Relaxed structures: MgS/Zn0.0625Mg0.9375S on GaAs(001)

Each layer is strained to the substrate's lattice, and an alloy is one quasirandom cell.

A superlattice of the two layers (Mg46S48Zn2), relaxed in r2SCAN:
96
Lattice="7.9917 0 0 0 7.9917 0 0 0 33.7116" pbc="T T T"
Mg 0 0 0.716
Mg 3.996 0 0.703
Mg 0 3.996 0.709
Mg 3.996 3.996 0.68
S 2.002 0 2.118
S 5.99 0 2.118
S 2.006 3.996 2.107
S 5.986 3.996 2.107
Mg 2 2.001 3.523
Mg 5.991 2.001 3.523
Mg 2 5.991 3.523
Mg 5.991 5.991 3.523
S 0 1.999 4.932
S 3.996 1.998 4.936
S 0 5.993 4.932
S 3.996 5.993 4.936
Mg 0 0 6.345
Mg 3.996 0 6.346
Mg 0 3.996 6.344
Mg 3.996 3.996 6.345
S 1.998 0 7.757
S 5.993 0 7.757
S 1.998 3.996 7.754
S 5.994 3.996 7.754
Mg 2 2 9.167
Mg 5.991 2 9.167
Mg 2 5.992 9.167
Mg 5.991 5.992 9.167
S 0 2.002 10.572
S 3.996 2.006 10.583
S 0 5.99 10.572
S 3.996 5.986 10.583
Mg 0 0 11.975
Mg 3.996 0 11.982
Mg 0 3.996 11.988
Mg 3.996 3.996 12.011
S 1.995 0 13.384
S 5.997 0 13.384
S 1.985 3.996 13.416
S 6.007 3.996 13.416
Mg 1.984 1.981 14.811
Mg 6.008 1.981 14.811
Mg 1.984 6.01 14.811
Mg 6.008 6.01 14.811
S 0 1.941 16.248
S 3.996 1.998 16.192
S 3.996 5.994 16.192
S 0 6.051 16.248
Zn 0 0 17.605
Mg 3.996 0 17.586
Mg 0 3.996 17.598
Mg 3.996 3.996 17.591
S 1.946 0 18.947
S 6.046 0 18.947
S 1.999 3.996 18.993
S 5.993 3.996 18.993
Mg 1.985 1.99 20.379
Mg 6.007 1.99 20.379
Mg 1.985 6.002 20.379
Mg 6.007 6.002 20.379
S 0 1.998 21.8
S 3.996 1.993 21.78
S 0 5.993 21.8
S 3.996 5.999 21.78
Mg 0 0 23.202
Mg 3.996 0 23.197
Mg 0 3.996 23.207
Mg 3.996 3.996 23.202
S 1.998 0 24.603
S 5.993 0 24.603
S 1.993 3.996 24.624
S 5.999 3.996 24.624
Mg 1.989 1.985 26.025
Mg 6.003 1.985 26.025
Mg 1.989 6.007 26.025
Mg 6.003 6.007 26.025
S 3.996 1.999 27.41
S 3.996 5.992 27.41
S 0 1.945 27.457
S 0 6.046 27.457
Zn 0 0 28.807
Mg 3.996 0 28.803
Mg 0 3.996 28.814
Mg 3.996 3.996 28.812
S 1.943 0 30.157
S 6.048 0 30.157
S 1.997 3.996 30.21
S 5.994 3.996 30.21
Mg 1.982 1.986 31.592
Mg 6.01 1.986 31.592
Mg 1.982 6.006 31.592
Mg 6.01 6.006 31.592
S 0 1.994 33.019
S 3.996 1.985 32.986
S 0 5.997 33.019
S 3.996 6.007 32.986
